Relaxed point defects in Zn2Mo3O8 (P63mc)

Each is one defect in a periodic cell, named by the atoms that it adds and removes. Nearby atoms may have rearranged, and its site needn't be the most stable one. Unless it was free, the lattice is the bulk crystal's, which may come from another functional.

Ag in place of one Zn atom (AgMo18O48Zn11, charge -1), loosely relaxed in r2SCAN:
78
Lattice="0 0 9.9285 8.6424 4.9897 0 0 9.9794 0" pbc="T T T"
Zn 5.763 3.328 0.001
Zn 2.882 8.316 0.001
O 0.001 0.029 0.563
O 2.859 4.978 0.564
O 5.787 9.967 0.563
O 5.745 5.089 0.835
O 4.396 7.423 0.84
O 1.346 7.452 0.832
O 2.903 10.076 0.835
O 4.248 12.41 0.835
O 7.296 12.446 0.838
O 1.667 2.366 0.901
O 0.002 5.251 0.904
O 6.979 7.355 0.9
Mo 2.885 3.532 1.99
Mo 1.621 5.722 1.991
Mo 4.138 5.716 1.966
Mo 7.379 5.718 1.992
Mo 0 8.533 1.968
Mo 5.76 8.521 1.99
Mo 1.269 10.71 1.988
Mo 4.51 10.703 1.968
Mo 7.028 10.714 1.988
O 5.745 6.643 3.041
O 0.002 6.677 3.042
O 2.902 11.633 3.042
O 4.326 4.166 3.145
O 2.89 6.652 3.147
O 1.44 9.142 3.142
O 4.32 9.155 3.148
O 5.756 11.644 3.145
O 7.208 14.133 3.148
O 0.003 1.653 3.154
O 1.452 4.164 3.155
O 7.194 9.155 3.153
Zn 0.001 3.327 4.255
Zn 5.763 3.327 4.279
Zn 2.882 8.316 4.279
Zn 5.739 6.638 4.959
Zn 0.003 6.684 4.96
Zn 2.914 11.625 4.96
O 2.922 5.01 5.5
O 0.006 9.938 5.5
O 5.732 10 5.504
O 1.362 2.542 5.725
O 0.005 4.892 5.725
O 7.291 7.533 5.725
O 5.767 4.868 5.797
O 1.552 7.544 5.796
O 4.22 7.546 5.798
O 2.883 9.856 5.797
O 4.432 12.537 5.797
O 7.1 12.534 5.798
Mo 0.006 1.448 6.866
Mo 1.629 4.262 6.863
Mo 4.146 4.268 6.934
Mo 2.891 6.442 6.933
Mo 1.258 9.247 6.934
Mo 4.503 9.256 6.931
Mo 7.023 9.254 6.87
Mo 5.761 11.434 6.935
Mo 7.391 14.237 6.929
O 0.006 3.323 7.712
O 2.884 8.315 7.988
O 5.766 13.307 7.988
O 1.44 0.853 8.062
O 2.864 3.319 8.059
O 1.427 5.805 8.058
O 4.319 5.818 8.108
O 7.211 5.843 8.059
O 0.003 8.324 8.108
O 5.788 8.31 8.061
O 4.332 10.806 8.107
O 7.223 10.794 8.063
Zn 2.878 1.667 9.26
Zn 0.007 6.647 9.26
Zn 5.774 6.655 9.258
Ag -0.001 3.333 9.799

Ag in place of one Zn atom (AgMo18O48Zn11, charge +1, atomic moments summing to 1.9 μB), loosely relaxed in r2SCAN:
78
Lattice="0 0 9.9285 8.6424 4.9897 0 0 9.9794 0" pbc="T T T"
Zn 0 3.324 0.026
O 2.875 4.987 0.543
O 8.639 4.991 0.546
O 5.763 9.975 0.546
O 1.56 2.424 0.811
O 0 5.125 0.812
O 5.749 5.096 0.822
O 1.341 7.441 0.821
O 4.409 7.417 0.822
O 7.081 7.413 0.811
O 2.892 10.082 0.825
O 4.236 12.407 0.821
O 7.299 12.431 0.825
Mo 2.916 3.518 1.939
Mo 7.348 5.692 1.941
Mo 1.625 5.753 1.94
Mo 5.727 8.508 1.941
Mo 1.294 10.683 1.935
Mo 7.019 10.741 1.938
Mo 4.133 5.712 1.966
Mo 0 8.524 1.969
Mo 4.505 10.704 1.969
O -0.001 1.63 3.013
O 1.472 4.173 3.024
O 5.755 6.647 3.017
O 0 6.656 3.016
O 7.175 9.16 3.02
O 2.884 11.638 3.014
O 4.325 4.153 3.121
O 2.879 6.656 3.123
O 1.442 9.144 3.121
O 4.316 9.144 3.123
O 5.761 11.643 3.123
O 7.198 14.132 3.124
Ag 0.002 3.322 4.324
Zn 2.878 8.316 4.301
Zn 5.76 13.302 4.301
Zn 5.756 6.648 4.968
Zn 0.001 6.658 4.966
Zn 2.887 11.639 4.965
O 0.002 0.027 5.528
O 2.862 4.978 5.53
O 5.787 9.965 5.526
O 4.425 2.555 5.789
O 5.765 4.87 5.79
O 1.545 7.543 5.789
O 4.222 7.545 5.791
O 2.878 9.862 5.792
O 7.101 12.528 5.793
O 1.392 2.523 5.916
O 0.003 4.932 5.916
O 7.255 7.513 5.913
Mo 4.14 4.266 6.936
Mo 2.885 6.441 6.935
Mo 1.253 9.249 6.935
Mo 4.503 9.257 6.929
Mo 5.758 11.426 6.933
Mo 7.388 14.237 6.93
Mo 0.003 1.437 6.983
Mo 1.636 4.27 6.981
Mo 7.008 9.262 6.983
O 0 3.326 8.024
O 2.882 8.316 7.97
O 5.763 13.303 7.97
O 2.912 3.345 8.132
O 1.475 5.836 8.133
O 4.334 5.828 8.09
O 7.206 5.785 8.13
O 0.001 8.302 8.089
O 5.733 8.335 8.13
O 1.441 10.774 8.132
O 4.311 10.817 8.088
O 7.171 10.827 8.133
Zn 2.881 1.663 9.23
Zn 0.001 6.649 9.232
Zn 5.767 6.656 9.229
Zn 2.882 8.313 9.894
Zn 5.762 13.305 9.894

Ag in place of one Zn atom (AgMo18O48Zn11, charge +3), loosely relaxed in r2SCAN:
78
Lattice="0 0 9.9285 8.6424 4.9897 0 0 9.9794 0" pbc="T T T"
Zn 0.013 3.338 0.041
O 2.787 4.943 0.588
O 8.623 4.998 0.554
O 5.755 9.968 0.554
O 1.581 2.41 0.799
O 4.258 2.48 0.819
O 5.731 5.113 0.847
O 1.392 7.446 0.817
O 7.085 7.422 0.824
O 2.914 10.11 0.827
O 8.636 10.154 0.791
O 7.328 12.441 0.822
O 4.408 7.408 0.851
Mo 2.995 3.451 1.913
Mo 1.598 5.868 1.913
Mo 1.286 10.689 1.938
Mo 7.014 10.748 1.939
Mo 4.149 5.729 1.993
Mo 7.359 5.718 1.955
Mo 5.743 8.513 1.956
Mo 4.512 10.689 1.986
Mo 8.63 13.537 1.984
O 1.489 4.193 2.828
O 0.016 1.653 3.023
O 2.885 1.689 3.026
O 5.739 6.646 3.027
O 0.018 6.652 3.028
O 7.205 9.175 3.016
O 4.339 4.154 3.122
O 7.204 4.175 3.135
O 2.882 6.682 3.122
O 1.454 9.152 3.116
O 4.337 9.151 3.147
O 5.767 11.663 3.117
Ag 0.075 3.374 4.279
Zn 2.871 8.341 4.319
Zn 5.776 13.302 4.315
Zn 2.874 1.66 4.994
Zn 5.74 6.643 4.978
Zn 8.635 11.644 4.999
O 2.841 4.968 5.542
O 8.621 5.021 5.537
O 5.793 9.955 5.537
O 4.416 2.55 5.803
O 5.742 4.867 5.799
O 1.539 7.541 5.799
O 4.209 7.535 5.812
O 2.869 9.858 5.797
O 7.086 12.531 5.792
O 1.356 2.532 5.912
O 7.241 7.513 5.893
O 8.637 9.892 5.918
Mo 4.148 4.284 6.948
Mo 2.894 6.447 6.946
Mo 1.231 9.226 6.94
Mo 4.47 9.255 6.934
Mo 5.712 11.432 6.933
Mo 7.368 14.215 6.934
Mo 1.613 4.262 6.978
Mo 8.609 6.44 6.973
Mo 6.997 9.205 6.966
O 2.867 8.315 7.975
O 8.64 8.318 8.026
O 5.744 13.293 7.977
O 2.897 3.336 8.11
O 1.457 5.833 8.117
O 4.32 5.824 8.122
O 7.188 5.786 8.117
O 5.725 8.326 8.125
O 1.421 10.769 8.096
O 4.297 10.807 8.104
O 7.156 10.819 8.064
O 8.622 13.288 8.102
Zn 2.842 1.649 9.198
Zn 5.771 6.656 9.235
Zn 8.598 11.612 9.191
Zn 5.82 3.361 9.89
Zn 2.937 8.358 9.887

Ag in place of one Zn atom (AgMo18O48Zn11, charge +2, atomic moments summing to 1 μB), loosely relaxed in r2SCAN:
78
Lattice="0 0 9.9285 8.6424 4.9897 0 0 9.9794 0" pbc="T T T"
Zn 8.639 8.312 0.036
O 8.632 5.006 0.549
O 2.83 4.961 0.563
O 5.771 9.962 0.55
O 1.568 2.413 0.814
O 5.73 5.093 0.836
O 1.343 7.437 0.832
O 4.394 7.403 0.837
O 7.064 7.404 0.807
O 2.893 10.085 0.83
O 8.636 10.127 0.815
O 4.233 12.412 0.832
O 7.301 12.432 0.831
Mo 2.935 3.484 1.93
Mo 7.323 5.685 1.932
Mo 1.605 5.787 1.933
Mo 5.708 8.488 1.934
Mo 1.301 10.669 1.927
Mo 7.012 10.756 1.931
Mo 4.122 5.708 1.987
Mo 4.504 10.689 1.982
Mo 8.628 13.521 1.981
O 1.456 4.166 2.947
O 5.744 6.64 3.021
O 8.637 6.619 2.963
O 7.171 9.158 2.972
O 2.882 11.635 3.018
O 8.639 11.647 3.02
O 4.32 4.142 3.125
O 7.186 4.155 3.127
O 2.866 6.658 3.128
O 1.441 9.14 3.119
O 4.312 9.134 3.127
O 5.757 11.646 3.12
Ag 0.016 3.329 4.3
Zn 2.88 8.318 4.32
Zn 5.762 13.304 4.32
Zn 0.005 6.659 4.988
Zn 5.763 6.651 4.991
Zn 2.89 11.641 4.987
O 0.013 0.031 5.533
O 2.864 4.978 5.539
O 5.796 9.971 5.532
O 4.43 2.557 5.791
O 5.769 4.872 5.789
O 1.551 7.546 5.791
O 4.225 7.546 5.788
O 2.887 9.863 5.794
O 7.106 12.535 5.793
O 1.402 2.526 5.925
O 0.01 4.936 5.921
O 7.284 7.528 5.886
Mo 4.15 4.268 6.941
Mo 2.892 6.448 6.939
Mo 1.263 9.246 6.938
Mo 4.503 9.256 6.929
Mo 5.762 11.438 6.936
Mo 7.388 14.236 6.93
Mo 0.011 1.452 6.981
Mo 1.632 4.267 6.987
Mo 7.027 9.262 6.982
O 0.005 3.326 8.036
O 2.887 8.319 7.974
O 5.77 13.307 7.974
O 2.919 3.354 8.14
O 1.485 5.838 8.139
O 4.333 5.827 8.099
O 7.209 5.792 8.116
O 0.004 8.311 8.095
O 5.744 8.331 8.115
O 1.438 10.776 8.133
O 4.323 10.812 8.094
O 7.173 10.823 8.134
Zn 2.881 1.663 9.205
Zn 0.001 6.648 9.209
Zn 5.766 6.655 9.21
Zn 2.883 8.316 9.887
Zn 5.764 13.306 9.886

Ag in place of one Zn atom (AgMo48O128Zn31, atomic moments summing to 1 μB), loosely relaxed in r2SCAN:
208
Lattice="-8.6424 -4.9897 -9.9285 -8.6424 -4.9897 9.9285 -5.7616 9.9794 -9.9285" pbc="T T T"
O -14.403 4.957 -19.327
Mo -14.409 3.514 -17.9
Mo -13.138 5.684 -17.922
O -15.841 4.145 -16.736
O -12.967 4.141 -16.742
Zn -11.535 3.329 -15.555
Zn -14.4 1.659 -14.889
Zn -11.519 6.649 -14.888
O -11.519 -0.004 -14.333
O -18.618 2.554 -14.06
O -15.939 2.555 -14.059
O -12.862 2.553 -14.056
O -11.523 4.869 -14.047
Mo -12.776 -0.729 -12.92
Mo -10.262 -0.727 -12.919
Mo -17.278 1.448 -12.925
Mo -11.52 1.45 -12.921
Mo -15.653 4.263 -12.904
Mo -13.139 4.258 -12.895
Mo -9.896 4.263 -12.916
O -17.281 3.32 -11.87
O -11.514 3.317 -11.865
O -8.628 8.313 -11.863
O -11.517 -1.658 -11.755
O -18.717 0.828 -11.764
O -15.847 0.825 -11.756
O -12.96 0.827 -11.762
O -10.081 0.831 -11.76
O -14.406 3.305 -11.754
O -8.635 3.328 -11.758
O -10.077 5.818 -11.751
O -12.963 5.766 -11.674
Zn -11.513 -3.32 -10.602
Zn -20.158 1.656 -10.621
Zn -14.409 1.655 -10.603
Zn -8.642 1.665 -10.616
Zn -11.514 6.649 -10.578
Zn -14.415 -1.672 -9.928
Zn -8.64 -1.668 -9.929
Zn -17.272 3.328 -9.933
Zn -11.53 3.338 -9.928
Zn -8.649 8.303 -9.928
O -17.288 -0.01 -9.359
O -11.56 0.021 -9.408
O -8.65 4.993 -9.359
O -15.948 -2.553 -9.075
O -12.881 -2.572 -9.105
O -10.189 -2.555 -9.109
O -20.146 0.106 -9.113
O -14.429 0.116 -9.108
O -8.651 0.123 -9.116
O -18.818 2.432 -9.108
O -15.751 2.437 -9.087
O -7.299 2.442 -9.105
O -13.082 2.452 -9.11
O -9.974 2.462 -9.114
O -11.526 5.106 -9.075
O -10.183 7.424 -9.074
O -7.108 7.409 -9.101
Mo -9.91 -4.291 -7.988
Mo -11.553 -1.437 -7.991
Mo -12.809 0.739 -7.98
Mo -10.298 0.742 -7.996
Mo -7.022 0.755 -7.988
Mo -8.653 3.541 -7.951
Mo -13.15 -4.264 -7.945
Mo -17.287 -1.457 -7.941
Mo -18.543 0.715 -7.95
Mo -16.035 0.727 -7.95
Mo -14.413 3.539 -7.948
Mo -9.903 5.716 -7.941
Mo -7.388 5.709 -7.947
O -8.634 -3.406 -6.853
O -17.288 -3.326 -6.89
O -11.512 -3.32 -6.913
O -7.182 -0.826 -6.897
O -14.416 1.665 -6.905
O -8.646 1.655 -6.911
O -5.766 6.644 -6.902
O -11.524 6.65 -6.891
O -12.959 -5.819 -6.78
O -20.175 -3.33 -6.781
O -14.401 -3.324 -6.778
O -18.73 -0.832 -6.782
O -15.85 -0.826 -6.782
O -12.985 -0.817 -6.819
O -10.183 -0.768 -6.828
O -17.295 1.665 -6.789
O -11.549 1.673 -6.823
O -5.772 1.656 -6.795
O -7.204 4.147 -6.79
O -12.973 4.154 -6.783
O -10.084 4.154 -6.782
O -8.639 6.647 -6.781
Zn -11.514 -6.648 -5.629
Zn -14.395 -1.654 -5.631
Ag -8.598 -1.663 -5.6
Zn -11.529 3.316 -5.634
Zn -5.767 3.32 -5.624
Zn -17.28 -3.326 -4.953
Zn -11.5 -3.32 -4.968
Zn -14.4 1.659 -4.964
Zn -8.639 1.651 -4.964
Zn -11.518 6.649 -4.955
O -14.394 -4.988 -4.404
O -8.622 -4.961 -4.369
O -17.285 0.003 -4.402
O -11.49 -0.008 -4.377
O -5.782 -0.025 -4.36
O -14.4 4.989 -4.405
O -8.636 4.981 -4.407
O -17.277 -5.105 -4.127
O -11.508 -5.1 -4.126
O -18.824 -2.435 -4.129
O -15.735 -2.435 -4.131
O -13.048 -2.433 -4.128
O -4.218 -2.433 -4.116
O -14.395 -0.117 -4.129
O -12.858 2.547 -4.13
O -10.182 2.545 -4.127
O -7.096 2.542 -4.119
O -4.423 2.549 -4.128
O -15.941 2.55 -4.129
O -11.518 4.868 -4.133
O -5.76 4.87 -4.13
O -9.993 -2.455 -4.021
O -8.626 -0.042 -3.962
O -7.192 -2.493 -3.911
Mo -15.652 -5.714 -2.991
Mo -13.137 -5.714 -2.993
Mo -14.394 -3.535 -2.994
Mo -16.023 -0.725 -2.992
Mo -12.773 -0.726 -2.978
Mo -4.496 -0.727 -2.963
Mo -17.281 1.452 -2.987
Mo -11.519 1.452 -2.975
Mo -5.756 1.45 -2.966
Mo -15.656 4.263 -2.991
Mo -13.143 4.26 -2.993
Mo -9.895 4.259 -2.994
Mo -7.382 4.258 -2.99
Mo -8.618 -3.545 -2.92
Mo -10.256 -0.718 -2.934
Mo -7.001 -0.73 -2.903
O -17.277 -6.652 -1.942
O -14.402 -1.662 -1.941
O -8.637 -1.664 -1.87
O -11.522 3.329 -1.941
O -5.756 3.331 -1.937
O -14.394 -6.651 -1.831
O -15.834 -4.156 -1.832
O -12.959 -4.159 -1.826
O -10.081 -4.188 -1.787
O -11.541 -1.652 -1.79
O -15.844 0.827 -1.825
O -12.974 0.836 -1.827
O -10.112 0.849 -1.77
O -4.295 0.845 -1.825
O -1.429 0.83 -1.827
O -7.16 0.852 -1.759
O -14.399 3.327 -1.83
O -8.641 3.327 -1.824
O -12.959 5.817 -1.833
O -5.71 -1.633 -1.74
Zn -11.525 -3.327 -0.66
Zn -14.408 1.662 -0.672
Zn -8.643 1.671 -0.652
Zn -14.393 -1.658 -0.004
Zn -11.516 3.308 -0.003
Zn -8.647 -1.661 0.055
O -14.404 -4.993 0.543
O -8.65 -4.983 0.576
O -11.522 -0.007 0.576
O -5.768 -0.002 0.582
O -15.734 -7.557 0.809
O -11.528 -4.877 0.844
O -12.867 -2.556 0.844
O -14.407 0.111 0.84
O -2.897 0.105 0.826
O -13.061 2.42 0.827
O -10.194 -2.557 0.853
O -7.1 -2.553 0.862
O -8.644 0.121 0.861
O -9.984 2.433 0.852
Mo -14.377 -6.46 1.94
Mo -13.148 -4.264 1.971
Mo -9.905 -4.264 1.99
Mo -7.39 -4.264 1.99
Mo -11.527 -1.454 1.991
Mo -5.762 -1.452 1.994
Mo -12.784 0.72 1.982
Mo -10.271 0.724 1.991
Mo -7.02 0.726 1.995
O -14.409 -8.318 3.021
O -11.536 -3.332 3.035
O -12.972 -5.826 3.131
O -10.09 -5.823 3.147
O -12.97 -0.835 3.148
O -8.649 -3.329 3.154
O -10.09 -0.833 3.154
O -7.199 -0.83 3.158
Zn -11.53 -6.651 4.306
Zn -8.644 -1.661 4.305
Zn -11.523 -3.331 4.975
O -11.521 -5.109 5.803
O -9.979 -2.438 5.799
O -7.296 -2.436 5.801
Mo -8.637 -3.539 6.937

Cr in place of one Mo atom (CrMo17O48Zn12, atomic moments summing to 1.8 μB), loosely relaxed in r2SCAN:
78
Lattice="0 0 9.9285 8.6424 4.9897 0 0 9.9794 0" pbc="T T T"
Zn 5.751 3.336 0.01
Zn 2.866 8.319 0.01
O 2.875 4.991 0.552
O 8.637 4.991 0.554
O 5.751 9.984 0.553
O 1.529 2.444 0.835
O 4.211 2.439 0.833
O 5.754 5.117 0.823
O 1.325 7.426 0.822
O 4.421 7.432 0.817
O 7.09 7.431 0.809
O 2.873 10.1 0.836
O 8.632 10.102 0.811
O 7.297 12.413 0.817
Mo 1.249 0.728 1.97
Mo 2.874 3.545 1.971
Mo 1.616 5.718 1.964
Mo 4.134 5.719 1.964
Mo 7.377 5.72 1.965
Mo 5.755 8.531 1.967
Mo 4.498 10.708 1.971
Mo 7.013 10.708 1.966
Mo 8.637 13.517 1.967
O 2.875 1.667 3.024
O 5.755 6.658 3.024
O 8.634 11.642 3.024
O 1.434 4.164 3.129
O 4.315 4.163 3.133
O 7.193 4.161 3.124
O 2.873 6.658 3.122
O 8.633 6.654 3.128
O 1.431 9.15 3.134
O 7.203 9.147 3.118
O 4.323 9.153 3.141
O 5.757 11.638 3.139
Zn 5.763 3.332 4.29
Zn 2.876 8.31 4.291
Zn 8.639 8.317 4.3
Zn 2.88 1.662 4.96
Zn 5.77 6.674 4.978
Zn 8.628 11.622 4.977
O 2.898 4.995 5.518
O 0.004 9.964 5.521
O 5.909 9.899 5.65
O 1.368 2.537 5.809
O 0.052 4.851 5.787
O 5.757 4.876 5.794
O 1.537 7.544 5.792
O 7.348 7.51 5.786
O 4.211 7.556 5.788
O 2.909 9.863 5.813
O 4.437 12.506 5.811
O 7.085 12.533 5.786
Mo 0 1.444 6.927
Mo 1.63 4.267 6.923
Mo 4.143 4.272 6.942
Mo 2.889 6.448 6.927
Cr 7.217 9.138 6.887
Mo 1.254 9.242 6.942
Mo 7.38 14.23 6.926
Mo 4.499 9.283 6.969
Mo 5.732 11.42 6.97
O 0.02 3.316 7.966
O 2.904 8.335 7.992
O 5.747 8.347 7.978
O 7.165 10.812 7.977
O 5.755 13.274 7.991
O 2.886 3.337 8.101
O 1.444 5.826 8.089
O 4.323 5.826 8.099
O 7.199 5.813 8.09
O 1.432 10.799 8.104
O 4.279 10.833 8.127
O 8.637 13.3 8.098
Zn 5.769 6.697 9.224
Zn 8.609 11.616 9.225
Zn 2.85 1.681 9.265
Zn 8.637 8.319 9.905

Cr in place of one Mo atom (CrMo17O48Zn12, charge -2, atomic moments summing to 1.8 μB), loosely relaxed in r2SCAN:
78
Lattice="0 0 9.9285 8.6424 4.9897 0 0 9.9794 0" pbc="T T T"
O 5.749 9.986 0.549
O 2.87 4.994 0.551
O 8.631 4.995 0.552
O 1.524 2.448 0.819
O 4.209 2.457 0.818
O 5.739 5.112 0.817
O 1.32 7.44 0.811
O 4.413 7.433 0.815
O 7.093 7.444 0.81
O 2.857 10.094 0.82
O 8.621 10.09 0.814
O 7.292 12.421 0.816
Mo 1.245 0.736 1.968
Mo 2.868 3.544 1.97
Mo 1.606 5.723 1.96
Mo 4.128 5.722 1.967
Mo 7.369 5.727 1.96
Mo 5.753 8.534 1.967
Mo 4.492 10.712 1.961
Mo 7.008 10.71 1.966
Mo 8.633 13.521 1.968
O 2.873 1.666 3.02
O 5.754 6.657 3.025
O 8.634 11.644 3.024
O 0.005 1.668 3.149
O 4.308 4.166 3.136
O 2.885 6.657 3.146
O 1.426 9.153 3.134
O 7.194 9.151 3.129
O 7.204 14.131 3.146
O 1.443 4.151 3.151
O 4.332 9.141 3.156
O 5.771 11.638 3.157
Zn 2.884 8.316 4.287
Zn 8.629 8.323 4.309
Zn 5.762 13.302 4.286
Zn 5.783 6.674 4.972
Zn 2.895 11.634 4.961
Zn 8.635 11.613 4.971
O 2.888 4.99 5.516
O 0.004 9.974 5.516
O 5.881 9.911 5.602
O 1.371 2.534 5.815
O 4.431 2.561 5.784
O 0.041 4.856 5.793
O 5.765 4.881 5.799
O 1.536 7.534 5.798
O 4.219 7.533 5.79
O 7.339 7.518 5.793
O 2.877 9.851 5.784
O 7.108 12.537 5.787
Mo 1.613 4.269 6.92
Mo 4.136 4.254 6.933
Mo 2.888 6.441 6.929
Mo 8.632 6.445 6.923
Cr 7.116 9.197 6.913
Mo 1.265 9.259 6.932
Mo 7.388 14.234 6.926
Mo 4.54 9.251 6.96
Mo 5.78 11.401 6.962
O 0.005 3.323 7.955
O 2.886 8.314 7.988
O 5.793 8.324 8.042
O 7.211 10.78 8.043
O 5.766 13.302 7.988
O 1.435 0.829 8.102
O 2.879 3.329 8.099
O 1.453 5.82 8.101
O 4.323 5.814 8.097
O 7.207 5.809 8.101
O 0.006 8.316 8.094
O 4.306 10.819 8.097
Zn 5.767 6.7 9.23
Zn 8.606 11.613 9.231
Zn 2.876 1.665 9.258
Zn 5.753 3.336 9.926
Zn 2.867 8.318 9.927
Zn 8.628 8.323 9.889

Cr in place of one Mo atom (CrMo17O48Zn12, charge -1, atomic moments summing to 0.9 μB), loosely relaxed in r2SCAN:
78
Lattice="0 0 9.9285 8.6424 4.9897 0 0 9.9794 0" pbc="T T T"
O 0.001 0.002 0.557
O 2.88 4.988 0.554
O 5.759 9.981 0.555
O 1.535 2.442 0.832
O 4.22 2.437 0.83
O 0 5.103 0.826
O 5.761 5.111 0.828
O 1.336 7.424 0.828
O 4.423 7.429 0.828
O 7.104 7.43 0.825
O 2.882 10.095 0.833
O 7.302 12.415 0.828
Mo 1.257 0.732 1.97
Mo 2.875 3.54 1.971
Mo 1.622 5.713 1.968
Mo 4.139 5.716 1.967
Mo 7.383 5.719 1.97
Mo 0.001 8.526 1.968
Mo 5.762 8.527 1.968
Mo 4.505 10.704 1.973
Mo 7.022 10.706 1.966
O 2.882 1.664 3.023
O 0.001 6.651 3.023
O 5.761 6.654 3.023
O 1.436 4.157 3.134
O 4.321 4.158 3.128
O 7.2 4.158 3.128
O 2.88 6.654 3.128
O 8.64 6.657 3.132
O 1.44 9.149 3.129
O 4.327 9.149 3.137
O 7.204 9.147 3.123
O 5.764 11.637 3.135
Zn 2.884 8.317 4.308
Zn 8.621 8.327 4.336
Zn 5.764 13.303 4.307
Zn 0.003 6.623 4.981
Zn 5.791 6.669 4.982
Zn 2.902 11.632 4.978
O 2.892 4.986 5.515
O 0.012 9.976 5.514
O 5.878 9.915 5.599
O 1.372 2.536 5.808
O 0.037 4.859 5.797
O 5.774 4.877 5.797
O 1.547 7.534 5.797
O 4.225 7.532 5.779
O 7.336 7.523 5.798
O 2.89 9.849 5.786
O 4.443 12.535 5.784
O 7.116 12.537 5.778
Mo 1.614 4.268 6.922
Mo 4.143 4.251 6.933
Mo 2.896 6.436 6.931
Mo 8.637 6.447 6.926
Cr 7.099 9.21 6.92
Mo 1.274 9.26 6.933
Mo 7.399 14.235 6.928
Mo 4.55 9.238 6.96
Mo 5.8 11.403 6.961
O 0.008 3.323 7.959
O 2.896 8.31 7.988
O 5.776 13.3 7.988
O 2.886 3.328 8.098
O 1.463 5.818 8.107
O 4.333 5.81 8.097
O 7.216 5.806 8.106
O 0.017 8.315 8.096
O 5.802 8.328 8.056
O 1.444 10.81 8.104
O 4.329 10.809 8.092
O 7.214 10.771 8.056
Zn 5.777 6.695 9.215
Zn 2.893 11.64 9.235
Zn 8.611 11.609 9.209
Zn 5.762 3.332 9.918
Zn 2.876 8.314 9.917
Zn 8.636 8.32 9.883

Cr in place of one Mo atom (CrMo17O48Zn12, charge +1, atomic moments summing to 2.7 μB), loosely relaxed in r2SCAN:
78
Lattice="0 0 9.9285 8.6424 4.9897 0 0 9.9794 0" pbc="T T T"
Zn 5.761 3.328 0.032
Zn 2.878 8.315 0.027
O 5.76 9.98 0.549
O 2.89 4.981 0.551
O 0.011 9.975 0.557
O 1.542 2.436 0.826
O 0 5.112 0.8
O 5.767 5.107 0.825
O 1.34 7.419 0.823
O 4.436 7.424 0.808
O 7.095 7.423 0.8
O 2.889 10.097 0.832
O 4.222 12.407 0.833
O 7.312 12.404 0.811
Mo 2.886 3.535 1.97
Mo 1.63 5.707 1.963
Mo 4.146 5.711 1.962
Mo 7.389 5.715 1.965
Mo 0.007 8.521 1.966
Mo 5.764 8.526 1.966
Mo 1.268 10.703 1.971
Mo 4.51 10.7 1.974
Mo 7.023 10.702 1.965
O 0.004 6.644 3.018
O 5.767 6.653 3.018
O 2.892 11.637 3.032
O 0.004 1.659 3.124
O 1.444 4.155 3.125
O 4.324 4.156 3.132
O 2.885 6.647 3.121
O 1.443 9.145 3.133
O 4.335 9.145 3.145
O 7.209 9.142 3.121
O 5.771 11.629 3.144
O 7.209 14.136 3.122
Zn 0.012 3.319 4.272
Zn 5.776 3.337 4.269
Zn 2.878 8.293 4.27
Zn 5.768 6.659 4.959
Zn 2.886 11.638 4.959
Zn 8.638 11.63 4.96
O 2.903 4.984 5.516
O 0.014 9.964 5.518
O 5.838 9.937 5.72
O 1.377 2.53 5.809
O 0.047 4.844 5.774
O 5.761 4.87 5.794
O 1.542 7.543 5.793
O 4.213 7.545 5.787
O 7.349 7.513 5.777
O 2.927 9.847 5.831
O 4.459 12.496 5.828
O 7.095 12.537 5.788
Mo 0.012 1.438 6.927
Mo 1.642 4.256 6.923
Mo 4.148 4.283 6.944
Mo 2.885 6.435 6.925
Cr 7.273 9.107 6.857
Mo 1.243 9.232 6.944
Mo 7.389 14.24 6.924
Mo 4.461 9.23 6.978
Mo 5.763 11.483 6.983
O 0.013 3.319 7.968
O 2.9 8.322 7.994
O 5.705 8.359 7.96
O 7.139 10.829 7.96
O 5.768 13.285 7.997
O 2.896 3.333 8.097
O 1.436 5.817 8.078
O 4.327 5.835 8.097
O 7.203 5.825 8.082
O 1.441 10.79 8.099
O 4.277 10.836 8.076
O 8.632 13.291 8.097
Zn 5.777 6.666 9.247
Zn 8.641 11.622 9.247
Zn 2.853 1.676 9.272
Zn 0.002 3.324 9.925

Mn in place of one Mo atom (MnMo17O48Zn12, charge +3, atomic moments summing to 2 μB), loosely relaxed in r2SCAN:
78
Lattice="0 0 9.9285 8.6424 4.9897 0 0 9.9794 0" pbc="T T T"
Zn 5.766 3.342 0.031
O 8.469 4.896 0.612
O 2.866 4.975 0.572
O 5.73 9.983 0.572
O 4.202 2.435 0.841
O 0.014 5.146 0.802
O 5.748 5.148 0.823
O 4.465 7.44 0.812
O 7.159 7.416 0.813
O 1.357 7.494 0.823
O 7.326 12.384 0.808
O 1.507 2.41 0.871
O 2.834 10.104 0.875
Mo 7.348 5.869 1.929
Mo 0.115 8.427 1.924
Mo 1.253 0.735 2.003
Mo 2.885 3.53 1.984
Mo 1.616 5.693 1.986
Mo 4.136 5.713 1.967
Mo 5.73 8.545 1.992
Mo 4.49 10.725 1.988
Mo 7.005 10.716 1.97
O 7.235 4.182 2.894
O 2.835 1.646 3.037
O 5.794 6.627 3.037
O 8.625 11.69 3.034
O 1.448 4.164 3.144
O 4.33 4.163 3.129
O 2.88 6.668 3.107
O 8.632 6.69 3.132
O 1.463 9.136 3.129
O 7.216 9.149 3.102
O 5.764 11.657 3.136
O 4.328 9.168 3.162
Zn 0.001 3.365 4.321
Zn 5.801 3.365 4.263
Zn 2.892 8.293 4.326
Zn 5.757 6.658 5.009
Zn 2.849 11.622 4.988
Zn 8.62 11.623 5.02
O 2.883 4.986 5.527
O 0.012 9.975 5.534
O 5.934 9.923 5.67
O 1.337 2.539 5.81
O 0.003 4.837 5.815
O 5.754 4.855 5.77
O 1.536 7.537 5.799
O 4.218 7.556 5.8
O 7.315 7.551 5.816
O 2.908 9.847 5.824
O 4.438 12.477 5.805
O 7.072 12.56 5.755
Mo 0.007 1.445 6.949
Mo 1.622 4.259 6.934
Mo 4.138 4.269 6.943
Mo 2.87 6.443 6.932
Mn 7.199 9.1 6.872
Mo 5.71 11.472 6.934
Mo 7.384 14.232 6.933
Mo 1.262 9.242 6.95
Mo 4.506 9.251 6.972
O 7.128 10.79 7.9
O 2.918 8.327 7.989
O 5.792 8.337 7.979
O 8.613 8.336 7.961
O 5.764 13.26 7.997
O 2.88 3.329 8.098
O 1.433 5.816 8.095
O 4.31 5.818 8.09
O 7.192 5.81 8.09
O 1.421 10.79 8.134
O 4.281 10.812 8.099
O 8.63 13.281 8.089
Zn 5.745 6.666 9.184
Zn 8.57 11.581 9.166
Zn 2.868 1.68 9.253
Zn 0.052 3.381 9.891
Zn 2.945 8.353 9.913
